Relaxed structures from a DFT study of these cases:
- an O vacancy with added NH near the interface of amorphous HfO2 on amorphous In2O3
- an O vacancy near the interface of amorphous HfO2 on amorphous In2O3

They can include metastable forms and reference structures, such as a clean host or a free molecule. Learned potentials proposed many of the starting structures, and made any amorphous part.

A periodic cell (HHf40In52NO157, charge +3, net moment 1 μB), relaxed in r2SCAN:
251
Lattice="11 0 0 0 11 0 0 0 26.2338" pbc="T T T"
O 7.779 3.738 0.002
O 9.549 7.16 0.232
Hf 7.722 8.15 0.186
Hf 5.761 5.403 0.327
O 5.833 9.442 0.277
O 0.011 4.61 0.438
In 1.883 5.681 0.441
O 4.024 6.357 0.476
In 9.812 0.257 0.628
O 1.036 0.861 0.577
O 7.715 0.936 0.739
O 2.72 3.688 0.999
O 2.757 9.695 1.085
In 4.219 8.251 1.255
In 5.716 0.332 1.389
In 0.758 2.924 1.411
O 3.771 1.281 1.592
O 6.673 7.074 1.613
O 8.692 9.374 1.622
In 10.776 8.293 1.827
O 9.888 2.027 1.913
O 1.589 7.202 1.994
In 7.897 2.88 2.055
O 5.64 4.551 2.128
In 2.106 0.156 2.433
O 6.1 1.984 2.668
In 4.206 3.057 2.694
O 1.003 4.744 2.979
O 0.229 10.117 3.037
O 5.647 10.164 3.233
O 1.342 1.948 3.312
O 8.218 4.676 3.251
O 4.342 7.432 3.287
In 7.508 9.178 3.265
In 6.34 6.01 3.462
In 10.158 5.333 3.657
In 2.41 6.381 3.703
O 10.049 7.439 3.711
In 10.277 1.461 3.932
O 8.247 1.964 4.113
O 3.519 4.499 4.18
O 7.105 7.623 4.492
O 2.705 10.505 4.454
In 6.363 0.909 4.571
O 4.358 1.982 4.656
In 1.591 3.583 4.682
In 4.296 8.998 4.747
O 10.415 3.429 4.915
O 7.935 10.371 4.919
In 0.823 9.509 4.977
O 2.294 7.973 5.178
In 8.188 3.701 5.346
O 6.355 5.031 5.415
In 8.911 7.544 5.559
O 10.737 0.422 5.664
O 1.32 5.547 5.659
In 4.788 3.663 5.842
O 9.249 5.532 5.846
In 3.244 0.804 6.06
O 5.132 10.615 6.104
O 6.699 2.412 6.231
O 1.904 2.522 6.444
O 10.39 8.826 6.459
O 4.644 7.817 6.566
In 9.028 10.525 6.624
In 2.684 6.702 6.914
In 10.826 4.873 7.038
In 6.032 6.253 7.191
O 7.665 7.78 7.224
O 4.158 5.109 7.284
In 0.359 1.532 7.44
O 4.211 2.2 7.524
O 1.89 10.752 7.488
O 9.88 3.08 7.699
In 5.783 9.234 7.76
In 6.075 1.345 7.888
O 7.424 10.693 8.017
O 1.542 4.952 8.29
O 10.145 0.068 8.406
In 2.98 3.539 8.549
O 1.646 7.709 8.456
In 0.341 9.294 8.493
O 7.269 5.053 8.599
O 4.777 10.774 8.933
O 10.009 5.733 9.007
In 8.261 7.042 9.14
O 5.953 7.572 9.066
O 1.509 1.97 9.301
In 2.797 0.223 9.353
In 9.066 3.772 9.472
O 9.573 8.735 9.638
O 6.487 2.204 9.737
In 1.023 6.22 9.82
In 8.505 10.595 9.938
In 6.023 4.301 10.129
O 4.003 4.106 10.235
O 1.211 10.238 10.461
O 9.207 1.531 10.594
In 5.515 0.635 10.83
O 6.665 9.88 10.831
In 0.287 1.26 10.888
N 10.738 3.613 11.083
H 0.727 3.97 11.087
In 5.673 7.927 11.118
O 3.527 0.916 11.244
O 7.897 4.165 11.206
O 7.919 7.253 11.225
O 3.535 7.525 11.183
O 0.489 7.37 11.434
O 1.747 5.104 11.531
O 5.782 5.805 11.659
In 9.657 8.251 11.87
In 1.998 8.764 11.896
In 3.737 5.482 11.981
O 8.986 10.248 12.111
In 8.069 2.392 12.278
O 10.249 3.864 12.298
O 6.529 1.065 12.553
O 1.048 1.608 12.816
In 7.689 5.757 12.752
In 3.134 2.154 12.876
In 0.371 5.664 13.028
O 4.405 3.711 13.11
O 5.788 8.573 13.155
In 7.085 10.156 13.236
O 9.546 6.682 13.381
O 0.167 9.063 13.398
O 3.129 9.161 13.549
In 10.105 10.806 13.811
O 9.345 1.754 13.859
O 7.21 3.523 13.989
O 1.451 4.109 14.204
O 4.01 6.129 14.158
O 3.658 1.068 14.564
Hf 0.217 2.638 14.649
O 6.771 6.003 14.594
O 8.759 9.344 14.716
Hf 5.386 4.356 14.788
O 0.841 6.568 14.834
Hf 4.506 8.157 14.75
In 2.247 10.514 14.825
O 6.942 0.402 15.116
O 0.485 0.558 15.202
Hf 10.528 8.069 15.257
Hf 7.955 2.302 15.515
O 9.725 3.731 15.5
Hf 2.468 5.565 15.562
O 6.202 8.48 15.793
O 1.256 8.933 15.774
O 3.575 3.891 15.892
O 3.89 9.825 16.061
Hf 4.926 0.69 16.174
O 5.924 2.688 16.155
O 9.256 6.607 16.261
O 3.37 7.244 16.343
Hf 7.162 6.89 16.442
O 9.167 0.924 16.469
Hf 8.063 10.171 16.539
O 0.911 2.48 16.573
O 5.688 5.414 16.699
O 10.084 9.52 16.929
Hf 9.435 4.79 17.216
O 8.062 3.306 17.348
Hf 0.092 0.78 17.44
O 1.734 5.099 17.36
Hf 2.306 8.57 17.44
O 6.242 10.79 17.463
O 3.662 1.238 17.592
Hf 2.584 3.173 17.661
O 7.862 8.436 17.733
O 1.54 10.46 17.923
Hf 6.269 4.047 17.979
O 0.64 7.539 18.066
O 7.685 5.656 18.206
O 4.42 3.503 18.524
O 10.605 4.498 18.744
Hf 9.938 8.677 18.825
O 8.463 10.475 18.784
O 1.493 1.743 18.928
O 10.066 1.624 19.019
Hf 6.561 9.747 19.135
O 3.238 9.138 19.196
Hf 1.191 5.881 19.347
O 5.855 7.902 19.34
Hf 2.945 0.228 19.386
O 3.111 6.397 19.469
O 2.144 3.961 19.623
O 9.051 7.255 19.885
O 4.99 10.824 19.898
O 6.159 4.51 20.044
Hf 0.232 2.989 20.124
Hf 7.159 6.446 20.184
O 10.489 9.979 20.234
Hf 8.938 0.661 20.432
Hf 4.116 3.72 20.511
Hf 4.036 7.718 20.482
O 7.211 1.859 20.593
O 0.488 7.499 20.582
O 3.667 1.769 20.779
O 0.284 4.964 21.149
O 7.202 10.295 21.051
O 1.927 10.814 21.189
O 9.585 2.539 21.341
O 8.44 5.185 21.269
O 5.486 6.678 21.446
Hf 5.639 0.842 21.548
Hf 0.853 9.156 21.704
Hf 7.464 3.548 21.835
Hf 9.904 6.581 21.82
O 1.09 2.522 21.977
O 3.205 4.773 21.951
O 7.802 7.636 21.981
O 2.784 8.135 21.992
O 5.382 2.911 22.138
O 9.328 0.177 22.379
O 10.022 8.572 22.611
O 4.259 10.974 22.72
Hf 2.469 1.117 22.814
Hf 8.065 9.598 22.876
Hf 1.326 4.487 22.99
O 0.699 6.519 23.14
O 6.459 4.843 23.18
Hf 10.23 1.842 23.297
Hf 6.45 6.866 23.334
O 6.789 0.392 23.518
O 8.214 2.849 23.533
Hf 4.444 4.446 23.602
O 6.165 8.898 23.61
O 0.812 0.654 23.826
O 3 2.868 23.796
O 1.172 9.095 23.786
O 9.28 6.313 23.875
O 4.527 6.499 23.865
Hf 2.623 7.362 23.947
O 10.773 3.714 24.006
O 2.504 5.265 24.495
Hf 5.026 10.343 24.517
Hf 10.489 7.915 24.653
O 8.601 9.044 24.779
O 3.138 0.471 24.853
O 3.533 8.938 24.919
O 9.351 1.195 25.039
Hf 7.417 1.821 25.096
In 9.429 4.814 25.348
O 6.899 6.602 25.348
O 5.02 3.874 25.473
Hf 1.769 10.139 25.527
O 5.485 1.129 25.598
O 1.298 7.405 25.57
In 3.559 2.271 25.865
O 10.879 9.523 26.216

A periodic cell (HHf40In52NO157, charge +2), relaxed in r2SCAN:
251
Lattice="11 0 0 0 11 0 0 0 26.2338" pbc="T T T"
O 9.533 7.166 0.223
Hf 7.722 8.198 0.163
O 5.863 9.495 0.231
Hf 5.68 5.451 0.32
O 0.015 4.618 0.433
In 1.869 5.717 0.463
O 3.984 6.436 0.51
In 9.829 0.264 0.619
O 1.052 0.837 0.595
O 7.718 0.94 0.741
O 2.715 3.704 1.007
O 2.817 9.651 1.121
In 5.712 0.355 1.38
In 0.76 2.932 1.431
In 4.368 8.285 1.391
O 3.756 1.28 1.589
O 8.687 9.375 1.621
O 6.563 7.222 1.656
O 9.892 2.027 1.907
In 10.733 8.292 1.856
In 7.891 2.865 2.043
O 1.505 7.164 2.049
O 5.603 4.58 2.107
In 2.114 0.126 2.452
O 6.081 1.993 2.672
In 4.187 3.052 2.697
O 0.959 4.688 2.991
O 0.228 10.093 3.052
O 8.171 4.659 3.23
In 7.461 9.113 3.237
O 5.592 10.094 3.155
O 1.327 1.914 3.318
O 4.306 7.377 3.377
In 6.287 5.998 3.478
In 10.115 5.303 3.648
In 2.358 6.354 3.746
O 9.941 7.401 3.681
In 10.254 1.427 3.923
O 8.223 1.938 4.089
O 3.486 4.465 4.181
O 7.04 7.602 4.521
O 2.697 10.466 4.463
In 6.331 0.865 4.57
O 4.325 1.941 4.642
In 1.567 3.535 4.696
In 4.273 8.952 4.828
O 10.384 3.391 4.934
O 7.913 10.347 4.857
In 0.813 9.513 5.017
O 2.256 7.95 5.225
In 8.136 3.657 5.332
O 6.305 4.994 5.412
O 10.693 0.385 5.648
O 1.289 5.507 5.649
In 8.863 7.509 5.56
In 4.76 3.615 5.84
O 9.191 5.491 5.793
In 3.232 0.756 6.084
O 5.125 10.577 6.084
O 6.674 2.36 6.229
O 10.353 8.774 6.439
O 1.865 2.459 6.451
In 8.983 10.467 6.592
O 4.597 7.803 6.655
In 10.757 4.802 6.986
In 2.618 6.663 6.953
In 5.968 6.207 7.197
O 7.614 7.763 7.22
O 4.077 5.068 7.271
In 0.306 1.462 7.449
O 4.209 2.187 7.489
O 1.839 10.725 7.46
O 9.821 3.01 7.712
In 6.033 1.286 7.902
In 5.784 9.175 7.887
O 7.397 10.672 7.973
O 1.403 4.775 8.292
O 10.103 10.975 8.361
In 2.934 3.481 8.503
O 7.143 4.915 8.541
O 1.495 7.488 8.481
In 0.324 9.18 8.518
O 9.877 5.72 8.841
O 4.641 10.714 8.873
In 8.217 7.04 9.126
O 5.95 7.403 9.082
O 1.472 1.95 9.3
In 2.663 0.143 9.407
In 8.876 3.806 9.377
O 9.536 8.7 9.655
O 6.391 1.999 9.817
In 0.833 5.946 9.869
In 8.556 10.619 9.914
In 5.912 4.192 10.112
O 3.926 3.981 10.226
O 1.283 9.923 10.331
O 6.68 9.701 10.497
O 9.239 1.567 10.615
In 5.434 0.337 10.813
In 0.25 2.104 10.948
O 10.363 4.053 11.008
O 7.702 3.958 11.12
O 8.008 7.086 11.237
O 3.621 7.454 11.206
In 5.767 7.79 11.155
O 3.473 0.79 11.278
O 0.472 7.237 11.438
O 1.781 4.942 11.545
O 5.804 5.702 11.699
In 9.685 8.265 11.822
In 2.03 8.653 11.817
In 3.733 5.434 11.946
O 8.85 10.208 12.142
In 7.811 2.19 12.171
N 9.897 4.389 12.359
O 6.384 0.801 12.575
In 7.886 5.559 12.719
O 1.034 1.819 12.817
In 3.178 2.128 12.835
H 9.754 3.504 12.846
In 0.449 5.654 13.012
O 4.405 3.696 13.122
O 5.798 8.585 13.117
O 0.266 9.197 13.26
O 9.608 6.976 13.523
O 3.13 9.098 13.516
In 7.142 10.059 13.486
In 10.171 10.904 13.658
O 9.34 1.84 13.75
O 7.165 3.455 13.882
O 4.105 6.121 14.192
O 1.476 4.14 14.316
O 3.628 1.056 14.554
O 6.987 5.921 14.593
Hf 0.248 2.68 14.725
Hf 5.423 4.4 14.746
O 0.991 6.65 14.728
Hf 4.496 8.16 14.719
In 2.215 10.476 14.735
O 8.895 9.489 14.834
O 0.511 0.606 15.148
Hf 10.524 8.011 15.089
O 6.997 0.484 15.166
Hf 7.976 2.387 15.477
O 9.718 3.81 15.476
Hf 2.52 5.579 15.574
O 6.24 8.484 15.696
O 1.163 8.983 15.773
O 3.623 3.915 15.916
O 3.875 9.846 16.028
O 5.95 2.756 16.137
Hf 4.918 0.725 16.153
O 9.368 6.675 16.297
O 3.381 7.294 16.33
O 9.23 1.095 16.447
Hf 7.234 6.949 16.393
O 0.926 2.519 16.615
Hf 8.163 10.334 16.639
O 5.718 5.512 16.658
Hf 9.456 4.835 17.229
O 10.166 9.85 17.193
O 8.064 3.376 17.339
O 1.771 5.144 17.374
Hf 2.331 8.66 17.376
O 6.193 10.753 17.42
Hf 0.107 0.781 17.47
O 3.712 1.296 17.598
Hf 2.612 3.193 17.667
O 7.965 8.517 17.701
Hf 6.27 4.132 17.939
O 1.663 10.542 17.879
O 0.712 7.588 18.095
O 7.712 5.725 18.183
O 4.44 3.569 18.526
O 10.63 4.537 18.752
O 8.329 10.669 18.802
Hf 10.044 8.666 18.853
O 10.094 1.648 19.046
O 1.522 1.761 18.961
Hf 6.537 9.79 19.131
O 3.253 9.133 19.189
O 5.884 7.917 19.33
Hf 2.966 0.255 19.391
Hf 1.237 5.909 19.353
O 2.155 3.979 19.628
O 3.175 6.342 19.558
O 9.065 7.276 19.898
O 4.99 10.861 19.903
O 6.185 4.561 20.03
Hf 0.254 3.019 20.131
Hf 7.177 6.484 20.182
O 10.478 10.007 20.244
Hf 8.924 0.718 20.441
Hf 4.13 3.778 20.508
Hf 4.059 7.741 20.491
O 7.206 1.903 20.622
O 0.496 7.547 20.581
O 3.693 1.817 20.775
O 7.174 10.318 21.073
O 0.309 5.008 21.154
O 1.945 10.836 21.19
O 9.59 2.588 21.347
O 8.451 5.22 21.286
O 5.512 6.717 21.471
Hf 5.636 0.884 21.558
Hf 0.869 9.19 21.727
Hf 7.473 3.586 21.846
Hf 9.91 6.616 21.824
O 1.101 2.559 21.985
O 3.207 4.794 21.975
O 7.819 7.671 21.987
O 2.795 8.148 22
O 5.384 2.963 22.146
O 9.319 0.213 22.385
O 10.034 8.608 22.623
O 4.26 0.01 22.726
Hf 2.465 1.139 22.827
Hf 8.063 9.632 22.869
Hf 1.325 4.518 23.002
O 6.478 4.862 23.21
O 0.69 6.55 23.164
Hf 10.23 1.872 23.297
Hf 6.487 6.88 23.351
O 6.787 0.413 23.527
O 8.213 2.86 23.533
Hf 4.454 4.46 23.604
O 6.181 8.909 23.63
O 0.801 0.677 23.799
O 3.006 2.881 23.816
O 1.189 9.117 23.797
O 9.257 6.348 23.877
O 4.557 6.507 23.9
O 10.764 3.749 24.005
Hf 2.646 7.38 23.959
O 2.505 5.292 24.507
Hf 5.035 10.365 24.522
Hf 10.499 7.94 24.657
O 8.613 9.083 24.785
O 3.123 0.468 24.871
O 3.556 8.956 24.894
O 9.361 1.214 25.043
Hf 7.427 1.84 25.103
In 9.422 4.848 25.361
O 6.901 6.612 25.392
O 4.994 3.91 25.49
O 5.479 1.173 25.595
O 1.32 7.453 25.584
Hf 1.812 10.092 25.582
In 3.542 2.278 25.873
O 7.799 3.723 26.227
O 10.888 9.519 26.228

A periodic cell (HHf40In52NO157, charge +1, net moment 1 μB), relaxed in r2SCAN:
251
Lattice="11 0 0 0 11 0 0 0 26.2338" pbc="T T T"
O 9.527 7.159 0.248
Hf 7.716 8.142 0.183
Hf 5.667 5.429 0.307
O 5.828 9.462 0.263
O 10.972 4.583 0.403
In 1.836 5.669 0.467
O 3.953 6.389 0.489
In 9.812 0.236 0.638
O 1.035 0.833 0.573
O 7.702 0.909 0.746
O 2.696 3.671 0.982
O 2.773 9.662 1.107
In 4.285 8.255 1.326
In 5.699 0.336 1.392
In 0.733 2.908 1.402
O 3.752 1.269 1.59
O 6.548 7.14 1.603
O 8.663 9.372 1.621
In 10.743 8.297 1.84
O 9.873 2.001 1.914
In 7.882 2.859 2.036
O 1.528 7.182 2.01
O 5.598 4.567 2.097
In 2.098 0.137 2.442
O 6.078 1.987 2.668
In 4.188 3.051 2.681
O 0.959 4.698 2.905
O 0.205 10.124 3.031
O 8.176 4.669 3.171
O 5.6 10.154 3.221
O 1.317 1.925 3.291
O 4.302 7.431 3.337
In 7.479 9.201 3.272
In 6.321 6.006 3.447
In 10.117 5.333 3.576
In 2.366 6.389 3.712
O 9.996 7.439 3.672
In 10.253 1.456 3.947
O 8.219 1.975 4.102
O 3.496 4.496 4.134
O 7.092 7.619 4.458
O 2.668 10.534 4.486
In 6.317 0.917 4.598
In 1.587 3.561 4.63
O 4.319 1.984 4.652
In 4.244 9.014 4.792
O 10.408 3.438 4.877
O 7.899 10.403 4.914
In 0.78 9.546 4.992
O 2.246 8.006 5.181
In 8.139 3.695 5.329
O 6.324 5.045 5.402
O 1.294 5.563 5.52
In 8.887 7.547 5.554
O 10.703 0.435 5.682
O 9.191 5.527 5.667
In 4.761 3.677 5.824
In 3.208 0.828 6.125
O 5.089 10.64 6.117
O 6.668 2.413 6.239
O 1.843 2.523 6.417
O 10.344 8.841 6.433
O 4.584 7.883 6.615
In 8.98 10.526 6.644
In 10.771 4.814 6.835
In 2.61 6.696 6.895
O 4.107 5.161 7.2
In 5.958 6.305 7.188
O 7.574 7.867 7.155
In 0.316 1.564 7.512
O 4.204 2.29 7.495
O 9.771 3.087 7.601
O 1.866 10.853 7.577
In 5.71 9.327 7.832
In 6.04 1.415 7.964
O 1.481 4.94 8.113
O 7.395 10.764 8.052
O 10.109 0.062 8.388
O 1.541 7.629 8.401
In 2.95 3.595 8.537
O 9.829 5.942 8.49
In 0.412 9.334 8.509
O 7.199 5.086 8.597
O 4.684 10.883 8.977
In 8.199 7.185 9.059
O 5.938 7.621 9.071
O 1.496 2.104 9.33
In 8.973 3.914 9.36
In 2.679 0.311 9.561
In 0.64 6.103 9.582
O 9.633 8.755 9.632
O 6.466 2.23 9.823
In 8.617 10.762 9.979
O 4.05 4.327 10.082
In 6.059 4.325 10.202
O 1.399 9.9 10.371
O 10.67 4.416 10.48
O 9.34 1.788 10.601
O 6.687 9.916 10.759
In 5.47 0.634 10.921
In 0.389 2.575 11.096
In 5.718 7.947 11.141
O 7.985 7.263 11.164
O 3.513 1.106 11.34
O 7.924 4.215 11.277
O 3.619 7.387 11.253
O 0.647 7.011 11.423
O 5.821 5.841 11.705
In 9.799 8.204 11.731
O 1.99 4.197 11.863
In 2.062 8.597 11.855
In 3.759 5.385 11.957
O 9.023 10.211 12.049
In 8.099 2.368 12.297
H 9.446 4.211 12.325
O 6.605 1.005 12.578
O 0.918 1.514 12.847
N 10.202 3.753 12.83
In 7.704 5.869 12.75
In 0.494 5.405 12.876
In 2.986 2.386 12.991
O 4.583 3.678 13.104
O 5.881 8.579 13.174
O 0.261 9.006 13.178
In 7.229 10.141 13.296
O 9.597 6.786 13.355
O 3.167 9.111 13.531
In 10.371 10.871 13.5
O 9.241 1.587 13.952
O 7.242 3.491 14.037
O 4.063 6.078 14.175
O 1.567 3.9 14.405
O 3.619 1.098 14.577
O 6.852 5.994 14.615
O 0.947 6.467 14.604
Hf 0.143 2.584 14.699
Hf 4.53 8.115 14.73
O 8.91 9.373 14.743
Hf 5.452 4.339 14.785
In 2.256 10.484 14.782
Hf 10.511 7.889 14.991
O 6.939 0.359 15.16
O 0.482 0.51 15.201
Hf 7.939 2.264 15.549
Hf 2.504 5.501 15.548
O 9.683 3.684 15.581
O 1.143 8.855 15.679
O 6.198 8.435 15.817
O 3.648 3.874 15.938
O 3.879 9.798 16.027
Hf 4.93 0.666 16.145
O 5.927 2.658 16.187
O 9.325 6.576 16.232
O 3.353 7.235 16.313
Hf 7.204 6.887 16.451
O 9.149 0.97 16.568
O 0.872 2.433 16.644
Hf 8.156 10.188 16.559
O 5.72 5.433 16.708
O 10.16 9.726 17.134
Hf 9.425 4.761 17.256
Hf 2.258 8.569 17.344
O 8.04 3.295 17.416
O 1.752 5.079 17.36
Hf 0.068 0.701 17.461
O 6.237 10.731 17.456
O 3.702 1.22 17.609
Hf 2.579 3.111 17.64
O 7.966 8.425 17.715
O 1.651 10.471 17.815
Hf 6.252 4.048 17.982
O 0.667 7.513 18.095
O 7.703 5.662 18.225
O 4.413 3.487 18.536
O 10.615 4.472 18.77
Hf 9.981 8.644 18.844
O 8.403 10.478 18.851
O 1.502 1.663 18.978
O 10.07 1.583 19.064
Hf 6.55 9.714 19.12
O 3.192 9.045 19.162
Hf 1.22 5.839 19.344
O 5.869 7.846 19.311
Hf 2.949 0.17 19.355
O 2.13 3.897 19.613
O 3.162 6.256 19.57
O 9.051 7.228 19.917
O 4.965 10.745 19.909
Hf 0.24 2.942 20.125
O 6.157 4.496 20.06
Hf 7.163 6.426 20.197
O 10.517 9.952 20.246
Hf 8.917 0.643 20.448
Hf 4.101 3.701 20.503
Hf 4.038 7.685 20.467
O 7.196 1.833 20.609
O 0.499 7.462 20.592
O 3.691 1.734 20.768
O 7.155 10.262 21.083
O 0.298 4.936 21.161
O 1.957 10.761 21.196
O 8.441 5.156 21.288
O 9.576 2.523 21.361
Hf 5.617 0.808 21.536
O 5.492 6.682 21.47
Hf 0.869 9.117 21.712
Hf 7.459 3.52 21.839
Hf 9.91 6.552 21.818
O 1.09 2.482 21.983
O 3.193 4.732 21.97
O 7.803 7.614 21.999
O 2.799 8.085 22.003
O 5.374 2.889 22.149
O 9.315 0.145 22.389
O 10.026 8.545 22.619
O 4.261 10.95 22.733
Hf 2.464 1.075 22.811
Hf 8.049 9.572 22.876
Hf 1.322 4.458 22.994
O 6.462 4.813 23.191
O 0.69 6.491 23.158
Hf 10.228 1.805 23.296
Hf 6.459 6.834 23.348
O 6.787 0.355 23.542
O 8.209 2.821 23.541
Hf 4.444 4.403 23.596
O 6.162 8.86 23.642
O 0.807 0.612 23.815
O 2.994 2.828 23.802
O 1.178 9.059 23.793
O 9.265 6.288 23.883
O 4.54 6.452 23.906
O 10.767 3.675 23.998
Hf 2.628 7.325 23.963
O 2.492 5.236 24.503
Hf 5.026 10.32 24.533
Hf 10.482 7.886 24.656
O 8.596 9.024 24.785
O 3.127 0.433 24.863
O 3.534 8.91 24.915
O 9.353 1.161 25.044
Hf 7.415 1.782 25.098
In 9.393 4.753 25.31
O 6.905 6.566 25.371
O 4.986 3.866 25.483
Hf 1.779 10.087 25.546
O 5.469 1.13 25.598
O 1.289 7.389 25.577
In 3.532 2.246 25.863
O 7.78 3.671 26.212
O 10.874 9.501 26.219

A periodic cell (HHf40In52NO157), relaxed in r2SCAN:
251
Lattice="11 0 0 0 11 0 0 0 26.2338" pbc="T T T"
O 10.887 9.493 0.022
O 9.525 7.143 0.246
Hf 7.719 8.167 0.203
O 5.856 9.479 0.242
Hf 5.576 5.492 0.329
O 0.006 4.592 0.426
In 9.846 0.243 0.607
O 1.081 0.82 0.577
In 1.819 5.722 0.573
O 3.902 6.478 0.55
O 7.739 0.882 0.736
O 2.728 3.69 0.999
O 2.819 9.655 1.127
In 5.739 0.347 1.382
In 0.777 2.919 1.431
In 4.371 8.304 1.469
O 3.784 1.267 1.589
O 6.517 7.223 1.674
O 8.678 9.336 1.665
O 9.922 1.984 1.873
In 10.716 8.322 1.915
In 7.941 2.85 2.04
O 5.574 4.612 2.102
O 1.492 7.231 2.11
In 2.138 0.13 2.457
O 6.101 2.019 2.632
In 4.187 3.062 2.696
O 1.02 4.734 2.919
O 8.25 4.694 3.056
O 0.214 10.16 3.095
O 5.636 10.12 3.18
O 1.383 1.928 3.295
In 7.489 9.105 3.321
O 4.266 7.459 3.427
In 6.49 5.913 3.462
In 10.155 5.308 3.63
O 9.962 7.423 3.725
In 2.363 6.407 3.807
In 10.296 1.366 3.889
O 8.258 1.928 4.059
O 3.498 4.478 4.19
In 6.35 0.89 4.534
O 7.116 7.544 4.546
O 2.707 10.494 4.478
O 4.346 1.951 4.621
O 10.417 3.367 4.734
In 1.562 3.576 4.679
In 4.261 8.983 4.9
O 7.909 10.366 4.918
In 0.828 9.559 5.075
O 2.261 7.995 5.319
O 6.421 4.942 5.398
In 8.309 3.524 5.483
O 1.254 5.548 5.593
O 10.705 0.414 5.678
O 9.24 5.444 5.702
In 8.938 7.472 5.657
In 4.812 3.644 5.805
In 3.21 0.818 6.09
O 5.127 10.636 6.135
O 6.698 2.321 6.184
O 1.836 2.509 6.441
O 10.375 8.82 6.472
In 8.995 10.48 6.65
O 4.644 7.84 6.692
In 2.623 6.657 7.021
In 10.746 4.896 7.073
In 6.045 6.241 7.135
O 4.179 5.113 7.233
O 7.598 7.805 7.232
O 4.218 2.243 7.441
O 9.634 3.022 7.392
In 0.326 1.502 7.497
O 1.88 10.804 7.506
In 5.995 1.218 7.789
In 5.784 9.184 7.951
O 7.419 10.65 8.065
O 1.568 4.953 8.164
O 10.131 0.017 8.386
O 10.117 6.423 8.376
In 2.97 3.524 8.492
O 7.273 5.034 8.52
O 1.713 7.616 8.612
In 0.326 9.137 8.581
O 4.698 10.797 8.949
In 8.273 7.04 9.143
O 5.989 7.473 9.177
O 1.532 2.051 9.31
In 8.646 3.332 9.281
In 2.667 0.207 9.495
O 6.596 2.206 9.525
O 9.534 8.79 9.73
In 0.734 5.976 9.786
O 10.444 4.226 9.912
In 8.63 10.729 9.998
In 5.983 4.435 10.111
O 4.005 4.088 10.178
O 1.346 9.904 10.378
O 9.347 1.711 10.63
In 5.582 0.661 10.772
O 6.689 9.864 10.793
In 0.405 2.778 10.994
O 7.732 4.073 11.107
In 5.761 7.831 11.248
O 3.596 0.968 11.263
O 8.024 7.098 11.26
O 3.595 7.379 11.293
O 1.637 4.714 11.524
O 0.474 7.15 11.485
H 9.793 4.325 11.742
O 5.771 5.751 11.797
In 3.656 5.37 11.942
In 9.701 8.272 11.852
In 2.021 8.602 11.856
O 8.978 10.265 12.102
In 8.182 2.493 12.368
O 6.633 1.11 12.468
O 0.969 1.833 12.783
N 9.756 4.178 12.761
In 7.936 5.603 12.817
In 3.101 2.126 12.909
In 0.295 5.596 13.056
O 4.332 3.704 13.152
O 5.833 8.634 13.211
In 7.132 10.226 13.242
O 0.303 9.157 13.3
O 3.154 9.095 13.537
O 9.561 7.03 13.569
In 10.248 10.898 13.616
O 9.28 1.692 13.999
O 7.096 3.441 14.09
O 4.051 6.117 14.229
O 1.444 4.139 14.332
O 3.638 1.024 14.572
O 6.884 5.966 14.607
Hf 0.124 2.726 14.652
O 8.831 9.49 14.722
Hf 5.376 4.383 14.78
O 0.894 6.618 14.779
Hf 4.51 8.146 14.753
In 2.218 10.452 14.763
O 6.889 0.419 15.149
O 0.515 0.626 15.152
Hf 10.475 8.058 15.175
Hf 7.908 2.303 15.603
O 9.635 3.731 15.629
Hf 2.463 5.58 15.58
O 6.206 8.462 15.82
O 1.201 8.95 15.779
O 3.567 3.891 15.937
O 3.861 9.817 16.074
Hf 4.903 0.678 16.184
O 5.882 2.679 16.262
O 9.3 6.625 16.338
Hf 7.175 6.879 16.425
O 3.357 7.265 16.378
Hf 8.079 10.188 16.537
O 9.125 0.945 16.575
O 0.85 2.511 16.611
O 5.676 5.437 16.689
O 10.088 9.585 16.984
Hf 9.392 4.797 17.307
Hf 0.071 0.777 17.416
O 1.74 5.124 17.404
Hf 2.28 8.603 17.419
O 8.016 3.303 17.472
O 6.218 10.764 17.473
O 3.65 1.236 17.62
Hf 2.554 3.172 17.656
O 7.874 8.442 17.749
O 1.543 10.48 17.931
Hf 6.212 4.061 17.984
O 0.659 7.56 18.149
O 7.641 5.679 18.233
O 4.379 3.509 18.56
O 10.603 4.498 18.804
Hf 9.914 8.673 18.814
O 8.434 10.471 18.824
O 10.081 1.591 19.049
O 1.492 1.735 18.953
Hf 6.55 9.731 19.132
O 3.205 9.101 19.226
Hf 2.928 0.217 19.389
Hf 1.206 5.879 19.387
O 5.848 7.883 19.378
O 3.148 6.315 19.592
O 2.121 3.945 19.656
O 9.07 7.217 19.901
O 4.971 10.803 19.908
Hf 0.237 2.971 20.141
O 6.134 4.511 20.077
Hf 7.153 6.44 20.209
O 10.476 9.933 20.259
Hf 8.931 0.644 20.44
Hf 4.085 3.72 20.532
Hf 4.037 7.71 20.527
O 7.201 1.834 20.607
O 0.52 7.456 20.675
O 3.656 1.757 20.801
O 7.174 10.268 21.071
O 0.283 4.95 21.201
O 1.922 10.791 21.211
O 9.578 2.527 21.346
O 8.427 5.169 21.295
O 5.493 6.683 21.518
Hf 5.624 0.819 21.552
Hf 0.85 9.137 21.742
Hf 7.45 3.523 21.835
Hf 9.9 6.564 21.843
O 1.086 2.507 22.004
O 3.193 4.759 22.001
O 7.811 7.627 21.99
O 2.793 8.095 22.057
O 5.371 2.892 22.156
O 9.322 0.155 22.381
O 10.02 8.556 22.649
O 4.256 10.948 22.73
Hf 2.466 1.089 22.831
Hf 8.052 9.585 22.884
Hf 1.313 4.473 23.037
O 6.469 4.802 23.215
O 0.642 6.483 23.24
Hf 10.232 1.82 23.287
Hf 6.513 6.818 23.383
O 6.785 0.343 23.519
O 8.203 2.787 23.509
Hf 4.446 4.419 23.624
O 6.176 8.848 23.644
O 0.805 0.623 23.813
O 2.998 2.84 23.828
O 1.169 9.06 23.826
O 9.192 6.309 23.89
O 10.745 3.689 24.02
O 4.58 6.452 23.982
Hf 2.643 7.33 24.012
O 2.504 5.25 24.526
Hf 5.039 10.319 24.533
Hf 10.487 7.891 24.686
O 8.598 9.043 24.806
O 3.137 0.433 24.872
O 3.547 8.924 24.907
O 9.366 1.145 25.019
Hf 7.44 1.794 25.105
In 9.409 4.803 25.361
O 6.896 6.572 25.435
O 4.986 3.894 25.515
O 5.491 1.144 25.584
O 1.306 7.412 25.621
Hf 1.809 10.072 25.586
In 3.547 2.245 25.881
O 7.85 3.618 26.192
